Relaxed structures from a DFT study of an O vacancy near the interface of amorphous Hf0.5Zr0.5O2 on amorphous SiO2

They can include metastable forms and reference structures, such as a clean host or a free molecule. Learned potentials proposed many of the starting structures, and made any amorphous part.

A periodic cell (Hf20O149Si35Zr20, charge +1, net moment 1 μB), relaxed in r2SCAN:
224
Lattice="11 0 0 0 11 0 0 0 24.4819" pbc="T T T"
O 7.057 3.745 0.08
Hf 8.017 7.382 0.116
Si 7.998 2.418 0.2
Zr 3.277 10.775 0.259
O 0.76 8.705 0.46
O 1.201 3.311 0.559
O 7.029 1.303 0.948
Hf 4.312 7.602 0.932
O 9.31 2.839 1.098
Zr 10.623 4.684 1.161
O 6.228 8.001 1.218
Hf 10.783 10.319 1.246
O 1.566 0.29 1.301
O 9.053 8.775 1.351
O 8.69 5.922 1.517
Zr 7.274 10.131 1.469
O 3.977 0.888 1.902
O 3.357 9.256 1.95
O 9.083 0.194 1.989
Zr 2.242 2.158 2.086
O 0.639 5.96 2.316
O 4.223 3.367 2.509
O 3.431 6.711 2.517
Hf 5.688 1.962 2.73
O 0.227 9.142 2.945
O 5.85 10.819 2.948
O 0.242 1.662 3.017
O 7.395 3.039 3.002
Hf 9.277 1.947 3.11
O 9.817 4.189 3.241
Hf 7.879 5.016 3.202
Hf 1.684 7.698 3.277
O 7.547 9.136 3.274
O 1.717 3.637 3.447
Zr 9.355 8.281 3.368
Zr 3.717 10.489 3.554
Zr 3.933 5.036 3.688
O 5.948 5.49 3.66
O 2.571 1.069 3.977
O 8.351 6.673 4.347
O 8.202 0.64 4.366
Zr 0.374 5.071 4.372
O 10.951 7.19 4.466
O 2.719 8.808 4.592
O 5.363 1.715 4.674
O 2.193 6.046 4.678
Zr 6.72 10.11 4.862
Hf 1.129 2.058 5.003
O 9.999 2.389 5.217
O 9.239 9.136 5.289
O 4.715 10.18 5.261
O 3.869 3.906 5.404
O 7.636 4.434 5.458
O 6.177 8.181 5.498
O 0.294 0.223 5.632
Zr 6.525 6.222 5.708
O 4.476 6.315 5.65
O 1.246 3.921 5.887
Zr 9.214 0.413 6.097
O 10.174 5.376 6.076
Hf 4.157 8.385 6.203
Zr 9.811 7.392 6.253
Hf 4.45 2.205 6.379
Zr 9.074 3.682 6.609
Hf 2.744 5.186 6.648
O 2.422 1.643 6.661
O 7.314 10.688 6.73
O 8.067 6.789 7.142
O 8.395 1.877 7.23
Zr 0.906 10.142 7.158
O 0.449 8.087 7.252
O 2.829 9.707 7.402
O 3.163 7.03 7.532
O 4.882 0.569 7.585
O 5.898 2.91 7.652
O 9.868 10.329 7.772
O 3.406 3.721 8.017
O 5.112 8.736 7.972
O 1.207 5.553 8.111
O 0.021 3.044 8.152
O 5.79 5.765 8.191
Zr 6.77 1.008 8.273
O 8.827 4.299 8.543
Zr 1.843 2.255 8.573
O 0.955 0.412 8.714
Hf 1.698 7.433 8.864
Hf 7.736 6.013 9.004
Hf 4.031 10.352 9.017
Hf 5.089 4.009 9.324
Zr 10.824 4.643 9.37
Hf 4.908 7.373 9.426
O 3.352 1.282 9.59
O 8.43 1.125 9.731
O 9.631 6.434 9.723
O 3.199 8.513 9.741
O 6.077 10.458 9.657
O 0.45 8.924 9.774
Zr 10.115 10.826 9.76
O 6.946 7.584 9.929
O 3.79 5.795 10.017
O 5.957 2.209 10.137
O 6.877 4.613 10.283
O 1.389 3.575 10.416
O 1.109 6.319 10.589
Hf 7.947 2.893 10.696
O 9.065 9.28 10.769
O 9.809 3.691 11.032
Zr 10.466 7.753 11.018
O 10.9 0.943 11.133
O 3.989 3.643 11.107
Zr 7.036 9.401 11.071
O 3.902 10.575 11.344
O 5.121 8.303 11.383
Hf 4.183 1.667 11.485
Hf 2.602 5.082 11.539
Hf 0.276 2.633 12.005
Si 4.171 9.285 12.275
O 7.338 10.913 12.274
O 2.368 1.871 12.438
O 7.809 2.454 12.567
O 0.235 7.723 12.804
O 5.398 1.552 13.017
O 1.029 4.356 13.11
O 3.486 5.919 13.099
O 7.325 8.218 13.116
O 2.908 8.683 13.088
Si 6.964 1.2 13.175
O 5.218 9.719 13.476
Si 8.467 7.142 13.59
Si 1.848 1.407 13.939
O 0.314 1.875 13.861
O 1.977 10.835 14.109
O 7.776 5.845 14.241
Si 6.157 8.669 14.253
O 9.667 4.12 14.377
Si 0.073 7.561 14.395
Si 4.33 6.031 14.462
O 5.39 7.286 14.494
Si 2.35 9.336 14.482
Si 0.261 4.525 14.574
O 9.477 7.842 14.647
O 7.396 0.919 14.704
O 5.074 4.6 14.677
O 0.424 6.097 14.907
O 2.787 2.158 14.994
O 1.04 8.626 15.09
Si 8.422 4.715 15.249
O 7.02 9.386 15.415
O 3.472 9.291 15.642
O 7.219 3.78 15.812
O 3.482 6.289 15.835
O 0.709 3.811 15.943
Si 7.642 10.856 15.873
Si 5.602 3.89 16.044
O 4.953 2.433 16.348
O 9.198 10.909 16.345
Si 3.405 1.978 16.476
O 9.116 5.419 16.519
O 3.114 0.483 16.978
O 0.322 1.387 16.988
Si 3.391 9.916 17.137
O 6.83 0.275 17.195
Si 0.914 2.898 17.255
O 5.077 4.808 17.292
Si 4.209 6.191 17.293
O 2.519 2.886 17.488
O 5.317 7.345 17.545
Si 10 0.631 17.568
O 4.774 9.821 17.882
O 2.368 9.048 18.032
Si 8.922 5.696 18.093
O 7.593 6.511 18.328
Si 6.182 10.361 18.34
O 9.158 1.789 18.363
O 3.098 6.46 18.44
O 0.183 3.438 18.602
O 10.175 6.555 18.611
Si 6.438 7.514 18.704
O 7.039 9.022 18.661
O 10.331 10.524 18.702
O 8.731 4.315 18.894
Si 2.59 7.86 19.127
Si 9.706 3.079 19.193
O 5.983 0.246 19.652
O 1.2 7.588 19.831
Si 10.661 7.22 19.992
O 5.888 7.127 20.18
Si 9.882 10.188 20.226
O 3.621 8.37 20.285
O 9.866 8.582 20.375
O 8.417 10.754 20.598
Si 7.019 0.519 20.839
O 9.692 2.852 20.811
O 7.216 2.106 20.925
O 10.46 6.152 21.202
Si 4.704 7.571 21.193
O 10.937 10.91 21.23
Si 8.37 2.864 21.756
O 3.932 6.301 21.832
O 7.825 4.34 22.112
O 6.314 0.018 22.196
O 5.373 8.539 22.333
Si 0.444 0.348 22.692
O 1.012 1.884 22.697
Si 10.663 6.602 22.748
O 1.047 7.511 22.662
O 5.208 4.237 22.782
O 2.601 4.131 22.894
Si 3.885 5.158 22.994
O 1.738 10.292 23.029
Si 6.098 9.746 23.132
O 8.546 2.074 23.18
Si 6.698 4.653 23.244
O 9.429 7.474 23.255
Si 1.968 2.828 23.627
O 6.777 6.195 23.624
Si 1.604 8.68 23.594
O 10.787 5.375 23.812
O 10.43 0.041 23.884
O 7.48 9.347 23.886
O 3.18 8.616 23.981
O 3.084 1.825 24.259
O 3.939 5.926 24.414
O 5.246 10.255 24.441

A periodic cell (Hf20O149Si35Zr20, charge +2), relaxed in r2SCAN:
224
Lattice="11 0 0 0 11 0 0 0 24.4819" pbc="T T T"
O 7.059 3.697 0.093
Hf 8.029 7.356 0.083
Si 8.007 2.368 0.179
Zr 3.261 10.754 0.232
O 0.744 8.663 0.417
O 1.201 3.287 0.558
O 7.04 1.25 0.935
Hf 4.326 7.601 0.909
O 9.332 2.798 1.06
Zr 10.633 4.687 1.129
O 6.252 7.984 1.234
Hf 10.787 10.265 1.21
O 1.557 0.26 1.301
O 8.717 5.819 1.383
O 9.052 8.722 1.373
Zr 7.295 10.092 1.471
O 3.971 0.854 1.873
O 9.122 0.172 1.994
O 3.33 9.212 1.952
Zr 2.25 2.14 2.069
O 0.629 5.972 2.33
O 4.232 3.327 2.454
O 3.449 6.689 2.495
Hf 5.707 1.93 2.658
O 0.266 9.121 2.933
O 5.852 10.806 2.917
O 0.297 1.704 3.035
O 7.42 2.992 2.95
Hf 9.325 1.938 3.084
Hf 7.878 4.97 3.062
O 9.828 4.186 3.216
Hf 1.733 7.692 3.267
O 7.613 9.209 3.326
O 1.8 3.669 3.449
Zr 9.402 8.309 3.416
O 5.939 5.475 3.545
Zr 3.709 10.473 3.538
Zr 3.905 4.982 3.626
O 2.622 1.092 3.982
O 8.335 6.66 4.171
O 8.277 0.66 4.387
Zr 0.389 5.085 4.363
O 10.984 7.195 4.527
O 5.461 1.71 4.637
O 2.74 8.806 4.602
O 2.231 6.048 4.665
Zr 6.721 10.211 4.852
Hf 1.185 2.097 5.012
O 10.055 2.424 5.215
O 4.714 10.229 5.246
O 3.936 3.947 5.402
O 7.608 4.442 5.359
O 6.206 8.27 5.442
O 9.347 9.111 5.364
Zr 6.576 6.309 5.478
O 0.377 0.253 5.662
O 4.548 6.355 5.686
O 1.296 3.964 5.904
Zr 9.305 0.422 6.107
O 10.184 5.373 6.07
Hf 4.202 8.421 6.211
Hf 4.531 2.224 6.312
Zr 9.904 7.396 6.343
Zr 9.016 3.713 6.518
Hf 2.795 5.239 6.649
O 2.511 1.706 6.653
O 7.397 10.689 6.732
O 8.024 6.754 7.057
O 8.479 1.886 7.236
Zr 1.004 10.114 7.152
O 2.948 9.818 7.325
O 0.508 8.092 7.376
O 4.978 0.617 7.546
O 3.132 7.102 7.527
O 5.995 2.924 7.611
O 9.967 10.374 7.812
O 3.465 3.79 8.03
O 5.165 8.735 7.987
Zr 6.873 0.999 8.245
O 0.068 2.991 8.204
O 1.255 5.556 8.209
O 5.683 5.778 8.402
O 8.873 4.357 8.454
Zr 1.916 2.286 8.555
O 1.127 0.36 8.742
Hf 7.697 6.011 8.937
Hf 4.08 10.453 8.974
Hf 1.813 7.383 9.065
Hf 5.187 3.921 9.258
Zr 10.82 4.622 9.323
Hf 4.919 7.446 9.472
O 3.465 1.4 9.579
O 9.627 6.534 9.562
O 6.144 10.473 9.602
O 3.239 8.702 9.722
O 8.498 1.083 9.754
Zr 10.244 10.823 9.783
O 0.496 8.874 9.935
O 6.998 7.583 9.956
O 6.028 2.185 10.145
O 3.426 6.161 10.087
O 6.979 4.555 10.24
O 1.414 3.627 10.439
Hf 8 2.839 10.724
O 0.948 6.336 10.82
O 9.109 9.32 10.8
O 9.814 3.746 11.021
O 4.074 3.794 11.029
Zr 10.353 7.678 10.968
Zr 7.082 9.457 11.016
O 10.975 1.015 11.122
O 4.021 10.703 11.348
O 5.196 8.393 11.398
Hf 4.226 1.784 11.496
Hf 2.59 5.114 11.589
Hf 0.289 2.712 12.003
Si 4.207 9.377 12.241
O 7.241 10.883 12.337
O 2.418 2.024 12.428
O 7.885 2.399 12.595
O 2.86 8.724 12.86
O 5.418 1.661 13.042
O 9.87 7.19 13.024
Si 6.957 1.212 13.219
O 1.036 4.408 13.16
O 3.503 5.924 13.153
O 7.371 8.213 13.233
O 5.122 9.719 13.572
O 0.348 1.911 13.847
Si 1.891 1.486 13.905
Si 8.447 7.252 13.963
O 2.074 10.908 13.963
Si 2.213 9.354 14.219
O 7.818 5.838 14.326
O 0.725 8.722 14.316
Si 6.12 8.691 14.296
O 9.694 4.111 14.407
Si 4.341 6.014 14.522
Si 10.761 7.497 14.52
Si 0.279 4.534 14.626
O 5.381 7.295 14.566
O 5.105 4.59 14.719
O 7.36 0.941 14.751
O 0.444 6.146 14.938
O 2.801 2.213 14.992
O 9.329 7.855 15.209
Si 8.439 4.657 15.302
O 6.993 9.421 15.442
O 3.064 9.107 15.553
O 7.223 3.734 15.847
O 3.469 6.219 15.884
Si 7.658 10.872 15.903
O 0.756 3.855 15.997
Si 5.601 3.837 16.078
O 9.237 10.928 16.288
O 4.957 2.368 16.357
Si 3.399 1.931 16.468
O 9.178 5.307 16.57
O 3.044 0.408 16.843
O 0.323 1.402 16.973
Si 3.327 9.837 16.99
O 6.945 0.264 17.286
Si 0.93 2.892 17.29
O 5.054 4.727 17.338
Si 4.159 6.095 17.356
O 4.85 9.801 17.43
Si 9.991 0.656 17.542
O 2.536 2.815 17.52
O 5.235 7.264 17.645
Si 8.943 5.689 18.119
O 2.454 9.014 18.058
O 7.591 6.5 18.239
O 9.146 1.833 18.302
Si 6.113 10.298 18.261
O 3.018 6.37 18.474
O 0.193 3.419 18.639
O 10.186 6.588 18.591
Si 6.417 7.433 18.735
O 6.925 8.964 18.681
O 10.298 10.547 18.681
O 8.755 4.348 18.98
Si 2.613 7.815 19.148
Si 9.7 3.07 19.205
O 5.812 0.137 19.598
O 1.2 7.652 19.844
Si 10.664 7.246 19.981
O 5.952 7.009 20.231
Si 9.813 10.193 20.192
O 3.701 8.296 20.262
O 9.831 8.588 20.349
O 8.315 10.721 20.493
Si 6.895 0.447 20.757
O 9.626 2.756 20.802
O 7.119 2.033 20.876
O 10.463 6.153 21.168
Si 4.746 7.484 21.208
O 10.84 10.918 21.224
Si 8.284 2.773 21.719
O 3.927 6.236 21.823
O 7.767 4.256 22.092
O 6.243 10.935 22.139
O 5.39 8.442 22.37
O 1.065 7.487 22.622
Si 0.401 0.333 22.671
O 0.979 1.866 22.687
Si 10.684 6.579 22.718
O 5.183 4.186 22.831
O 2.579 4.106 22.895
Si 3.867 5.12 23.007
O 1.702 10.274 22.993
O 8.478 1.992 23.147
Si 6.089 9.695 23.126
O 9.449 7.446 23.238
Si 6.683 4.6 23.255
Si 1.944 2.8 23.614
O 6.784 6.146 23.625
Si 1.597 8.662 23.556
O 10.832 5.351 23.776
O 10.406 0.024 23.878
O 7.487 9.331 23.875
O 3.17 8.616 23.963
O 3.064 1.791 24.235
O 3.924 5.922 24.409
O 5.231 10.198 24.437

A periodic cell (Hf20O149Si35Zr20, charge +2), relaxed in r2SCAN:
224
Lattice="11 0 0 0 11 0 0 0 24.4819" pbc="T T T"
O 7.055 3.726 0.123
Hf 8.051 7.379 0.108
Si 8.011 2.403 0.231
Zr 3.302 10.761 0.254
O 0.799 8.682 0.463
O 1.232 3.304 0.562
Hf 4.354 7.594 0.931
O 7.041 1.278 0.96
O 9.337 2.836 1.102
Zr 10.658 4.678 1.168
O 6.273 8.011 1.239
Hf 10.812 10.294 1.236
O 1.592 0.273 1.313
O 8.733 5.861 1.435
O 9.076 8.758 1.364
Zr 7.302 10.112 1.464
O 3.999 0.869 1.89
O 3.377 9.233 1.949
O 9.127 0.194 1.981
Zr 2.276 2.155 2.073
O 0.645 5.981 2.34
O 4.243 3.343 2.475
O 3.451 6.701 2.506
Hf 5.715 1.942 2.684
O 0.262 9.139 2.949
O 5.868 10.809 2.923
O 0.296 1.698 3.016
O 7.428 3.007 2.972
Hf 9.325 1.942 3.102
Hf 7.89 4.983 3.1
O 9.837 4.195 3.244
Hf 1.719 7.697 3.268
O 7.61 9.186 3.299
O 1.785 3.672 3.442
Zr 9.399 8.297 3.396
Zr 3.723 10.483 3.543
Zr 3.919 5.002 3.649
O 5.951 5.485 3.564
O 2.627 1.098 3.979
O 8.348 6.663 4.233
O 8.259 0.645 4.37
Zr 0.395 5.091 4.375
O 10.98 7.199 4.515
O 5.443 1.704 4.648
O 2.727 8.816 4.597
O 2.228 6.054 4.676
Zr 6.73 10.171 4.842
Hf 1.173 2.085 4.994
O 10.044 2.394 5.204
O 4.725 10.204 5.24
O 9.318 9.116 5.333
O 3.912 3.932 5.398
O 7.617 4.432 5.376
O 6.205 8.237 5.437
Zr 6.572 6.281 5.527
O 0.36 0.233 5.615
O 4.537 6.331 5.669
O 1.278 3.946 5.896
Zr 9.29 0.407 6.086
O 10.177 5.373 6.068
Hf 4.193 8.396 6.19
Hf 4.497 2.211 6.313
Zr 9.862 7.386 6.313
Zr 9.036 3.691 6.524
O 2.481 1.682 6.636
Hf 2.775 5.217 6.654
O 7.381 10.668 6.723
O 8.022 6.749 7.089
Zr 0.988 10.082 7.092
O 8.452 1.869 7.211
O 0.485 8.061 7.34
O 2.926 9.776 7.305
O 4.938 0.598 7.529
O 3.135 7.074 7.523
O 5.967 2.9 7.609
O 9.962 10.339 7.759
O 3.437 3.755 8.018
O 5.143 8.713 7.962
Zr 6.84 0.983 8.217
O 0.037 2.983 8.177
O 1.225 5.532 8.169
O 8.855 4.326 8.442
O 5.668 5.741 8.371
Zr 1.871 2.261 8.534
O 1.118 0.327 8.684
Hf 7.691 5.967 8.96
Hf 1.777 7.369 9.021
Hf 4.029 10.437 8.95
Hf 5.16 3.9 9.249
Zr 10.788 4.623 9.335
Hf 4.884 7.413 9.434
O 3.426 1.383 9.576
O 6.087 10.454 9.558
O 8.465 1.047 9.718
O 9.55 6.434 9.699
O 3.225 8.669 9.722
Zr 10.239 10.784 9.73
O 6.93 7.547 9.926
O 0.501 8.868 9.895
O 5.989 2.151 10.143
O 3.421 6.109 10.053
O 6.951 4.508 10.237
O 1.38 3.579 10.421
Hf 7.975 2.786 10.713
O 0.935 6.283 10.7
O 9.086 9.29 10.681
Zr 7.08 9.416 10.898
O 9.79 3.66 10.992
O 4.04 3.766 11.015
Zr 10.378 7.702 11.014
O 10.977 0.962 11.07
O 3.947 10.692 11.332
O 5.184 8.388 11.416
Hf 4.198 1.771 11.482
Hf 2.51 5.075 11.503
Hf 0.264 2.645 11.994
Si 4.185 9.389 12.225
O 7.213 10.831 12.218
O 2.395 2.02 12.451
O 7.888 2.315 12.588
O 5.41 1.606 13.029
O 10.512 7.603 12.969
O 2.936 8.719 13.007
Si 6.94 1.119 13.143
O 0.828 4.396 13.13
O 3.3 5.856 13.129
O 7.448 8.153 13.276
O 5.17 9.786 13.535
O 0.301 1.798 13.814
Si 1.864 1.458 13.922
O 2.15 10.897 14.041
Si 6.028 8.574 14.073
O 5.233 7.238 14.318
O 9.458 4.351 14.387
Si 4.18 5.979 14.449
Si 2.435 9.382 14.421
Si 10.963 7.625 14.511
O 7.381 0.668 14.635
Si 0.091 4.612 14.583
O 4.971 4.585 14.692
Si 8.189 7.798 14.729
O 1.099 8.66 14.89
O 2.733 2.225 15.018
O 0.318 6.161 15.016
O 7.779 6.296 15.044
O 9.613 8.221 15.244
O 7.119 9.045 15.407
Si 8.365 4.823 15.495
O 3.468 9.297 15.67
O 3.394 6.313 15.833
O 0.552 3.779 15.884
O 7.12 3.848 15.854
Si 7.602 10.743 15.89
Si 5.503 3.91 16.079
O 4.873 2.452 16.409
Si 3.316 2.004 16.507
O 9.083 10.857 16.476
O 9.232 5.076 16.815
O 6.543 0.076 17.012
O 3.051 0.491 16.976
O 0.198 1.396 16.996
Si 0.778 2.921 17.23
Si 3.304 9.922 17.171
O 4.969 4.83 17.314
Si 4.127 6.223 17.286
O 2.384 2.902 17.484
O 5.267 7.363 17.475
Si 9.923 0.638 17.652
O 2.248 9.044 18.02
O 4.599 9.809 18.083
O 7.527 6.462 18.215
Si 8.875 5.622 18.283
Si 6.07 10.309 18.349
O 9.058 1.794 18.427
O 3.044 6.499 18.445
O 0.06 3.461 18.588
O 6.975 8.991 18.62
O 10.073 6.585 18.716
Si 6.385 7.473 18.651
O 10.3 10.531 18.759
Si 2.531 7.889 19.145
O 8.645 4.327 19.206
Si 9.643 3.062 19.288
O 6.077 0.321 19.567
O 1.154 7.608 19.861
O 5.835 7.091 20.12
Si 10.627 7.235 20.071
O 3.58 8.367 20.302
Si 9.881 10.191 20.293
O 9.836 8.592 20.464
O 8.424 10.765 20.666
Si 7.022 0.533 20.842
O 9.723 2.75 20.887
O 7.211 2.117 20.977
O 10.47 6.134 21.249
Si 4.683 7.551 21.176
O 10.978 10.904 21.245
Si 8.389 2.83 21.817
O 3.934 6.276 21.821
O 6.251 10.98 22.139
O 7.887 4.317 22.185
O 5.398 8.497 22.305
Si 0.482 0.342 22.704
O 1.044 1.877 22.704
O 1.095 7.498 22.661
O 5.244 4.231 22.783
Si 10.717 6.589 22.784
O 2.634 4.118 22.897
Si 3.915 5.145 22.995
O 1.774 10.282 23.04
Si 6.106 9.718 23.108
O 8.54 2.018 23.224
Si 6.724 4.64 23.279
O 9.49 7.47 23.29
Si 1.999 2.821 23.63
O 6.797 6.186 23.645
Si 1.645 8.665 23.597
O 10.862 5.359 23.829
O 10.46 0.027 23.884
O 7.499 9.338 23.856
O 3.22 8.6 23.98
O 3.11 1.815 24.266
O 3.978 5.919 24.412
O 5.265 10.225 24.426

A periodic cell (Hf20O149Si35Zr20, charge +1, net moment 1 μB), relaxed in r2SCAN:
224
Lattice="11 0 0 0 11 0 0 0 24.4819" pbc="T T T"
O 7.053 3.675 0.085
Hf 8.03 7.347 0.111
Si 8.013 2.351 0.175
Zr 3.254 10.723 0.255
O 0.74 8.626 0.431
O 1.187 3.278 0.565
O 7.046 1.224 0.914
Hf 4.316 7.582 0.942
O 9.335 2.785 1.052
Zr 10.62 4.69 1.146
Hf 10.775 10.217 1.232
O 1.537 0.23 1.316
O 8.711 5.766 1.333
O 6.245 7.976 1.255
O 9.05 8.694 1.422
Zr 7.317 10.086 1.5
O 3.967 0.831 1.875
O 9.133 0.173 2.004
O 3.364 9.22 1.951
Zr 2.242 2.121 2.069
O 4.206 3.295 2.411
O 0.606 5.972 2.364
O 3.412 6.689 2.513
Hf 5.698 1.919 2.653
O 7.419 2.952 2.92
O 5.869 10.819 2.926
O 0.308 1.733 3.042
Hf 7.829 4.941 3.016
O 0.267 9.108 2.974
Hf 9.339 1.946 3.098
O 9.807 4.188 3.207
Hf 1.711 7.67 3.337
O 1.827 3.686 3.447
O 7.639 9.244 3.367
O 5.878 5.441 3.478
Zr 9.412 8.306 3.532
Zr 3.843 4.931 3.591
Zr 3.718 10.474 3.555
O 2.622 1.091 3.975
O 8.275 6.65 4.061
O 8.315 0.667 4.411
Zr 0.351 5.091 4.402
O 5.464 1.748 4.641
O 10.977 7.177 4.598
O 2.774 8.81 4.619
O 2.228 6.05 4.694
Zr 6.741 10.247 4.879
Hf 1.204 2.127 5.02
O 10.066 2.475 5.221
O 7.568 4.432 5.263
O 4.736 10.269 5.255
O 3.952 3.983 5.391
Zr 6.569 6.336 5.407
O 6.195 8.306 5.419
O 9.321 9.048 5.476
O 0.395 0.281 5.626
O 4.569 6.388 5.779
O 1.306 3.986 5.907
Zr 9.346 0.426 6.139
O 10.123 5.363 6.084
Hf 4.24 8.463 6.24
Hf 4.568 2.285 6.34
Zr 8.93 3.728 6.494
O 2.549 1.749 6.643
Zr 9.906 7.354 6.564
Hf 2.813 5.28 6.675
O 7.424 10.703 6.761
O 7.864 6.682 7.013
Zr 1.103 10.161 7.11
O 8.52 1.889 7.247
O 0.696 8.164 7.251
O 3.053 9.893 7.264
O 5.016 0.687 7.573
O 6.075 2.981 7.625
O 3.224 7.11 7.685
O 10.054 10.401 7.8
O 3.54 3.826 8.02
O 5.206 8.775 8.04
O 1.284 5.557 8.132
O 0.091 2.975 8.241
Zr 6.924 1.013 8.275
O 8.879 4.375 8.434
Zr 1.928 2.332 8.56
O 1.253 0.359 8.727
O 5.699 5.862 8.684
O 9.859 6.837 8.688
Hf 7.802 6.027 8.986
Hf 4.093 10.508 8.98
Hf 1.601 7.41 9.081
Hf 5.256 3.912 9.305
Zr 10.789 4.697 9.298
Hf 4.618 7.439 9.374
O 3.507 1.462 9.597
O 6.211 10.491 9.597
O 3.06 8.817 9.663
O 8.533 1.107 9.77
Zr 10.341 10.819 9.787
O 0.315 8.855 9.875
O 6.037 2.18 10.195
O 7.049 4.513 10.247
O 3.164 6.285 10.19
O 7.76 7.556 10.296
O 1.44 3.646 10.434
O 0.64 6.27 10.681
Zr 9.911 7.604 10.67
Hf 8.027 2.814 10.781
O 9.169 9.557 10.943
O 9.837 3.67 10.998
O 4.078 3.861 11.041
Zr 7.161 9.507 11.035
O 0.14 0.994 11.094
O 5.213 8.363 11.205
O 4.086 10.711 11.307
Hf 4.244 1.817 11.505
Hf 2.503 5.1 11.606
Hf 0.315 2.695 11.966
Si 4.244 9.334 12.127
O 2.449 2.054 12.436
O 7.231 10.91 12.374
O 7.876 2.42 12.668
O 2.898 8.7 12.767
O 9.829 7.152 12.871
O 5.402 1.67 13.084
O 1.014 4.392 13.145
O 3.447 5.906 13.179
O 7.332 8.181 13.181
Si 6.942 1.229 13.261
O 5.149 9.64 13.466
O 0.354 1.889 13.823
Si 8.442 7.21 13.842
Si 1.895 1.468 13.88
O 2.108 10.89 13.89
Si 2.233 9.329 14.118
O 0.747 8.694 14.186
O 7.804 5.811 14.263
Si 10.748 7.489 14.334
Si 6.116 8.642 14.264
O 9.678 4.081 14.42
Si 4.306 5.99 14.528
Si 0.255 4.532 14.604
O 5.364 7.259 14.572
O 5.065 4.561 14.725
O 7.333 0.935 14.794
O 0.404 6.151 14.852
O 2.782 2.18 14.997
O 9.333 7.856 15.059
Si 8.414 4.659 15.275
O 6.968 9.395 15.412
O 3.059 9.092 15.482
O 7.203 3.734 15.837
O 3.451 6.199 15.903
Si 7.646 10.828 15.902
O 0.756 3.879 15.985
Si 5.58 3.81 16.075
O 9.228 10.883 16.285
O 4.941 2.337 16.363
Si 3.382 1.893 16.466
O 9.13 5.348 16.539
O 3.022 0.367 16.834
O 0.296 1.403 16.931
Si 3.317 9.792 16.936
O 6.953 0.202 17.3
Si 0.913 2.887 17.26
O 5.04 4.693 17.344
Si 4.143 6.057 17.369
O 4.84 9.775 17.397
Si 9.983 0.639 17.521
O 2.515 2.783 17.512
O 5.213 7.229 17.668
O 2.462 8.946 18.004
Si 8.925 5.685 18.1
O 9.129 1.811 18.279
O 7.583 6.499 18.274
Si 6.082 10.267 18.265
O 3.004 6.319 18.494
O 0.174 3.404 18.613
O 10.178 6.561 18.589
O 6.867 8.935 18.735
O 10.325 10.555 18.677
Si 6.385 7.398 18.767
O 8.734 4.325 18.932
Si 2.605 7.781 19.133
Si 9.68 3.054 19.177
O 5.788 0.135 19.588
O 1.187 7.645 19.828
Si 10.652 7.235 19.974
O 3.69 8.271 20.25
Si 9.815 10.191 20.18
O 5.919 6.951 20.254
O 9.82 8.583 20.323
O 8.313 10.725 20.446
Si 6.889 0.435 20.738
O 9.607 2.754 20.776
O 7.106 2.022 20.87
O 10.448 6.153 21.17
Si 4.721 7.466 21.224
O 10.826 10.899 21.238
Si 8.273 2.767 21.71
O 3.888 6.237 21.856
O 7.754 4.249 22.085
O 6.267 10.907 22.124
O 5.383 8.436 22.36
O 1.051 7.485 22.614
Si 0.388 0.305 22.691
O 0.962 1.842 22.703
Si 10.672 6.572 22.725
O 5.178 4.188 22.828
O 2.575 4.08 22.905
Si 3.854 5.106 23.03
O 1.694 10.25 23.006
O 8.484 1.988 23.134
Si 6.09 9.683 23.13
O 9.437 7.44 23.246
Si 6.68 4.596 23.258
Si 1.928 2.78 23.629
O 6.781 6.14 23.636
Si 1.592 8.638 23.57
O 10.84 5.348 23.779
O 7.481 9.317 23.892
O 10.394 10.983 23.894
O 3.164 8.581 23.976
O 3.042 1.77 24.253
O 3.917 5.893 24.439
O 5.216 10.2 24.413
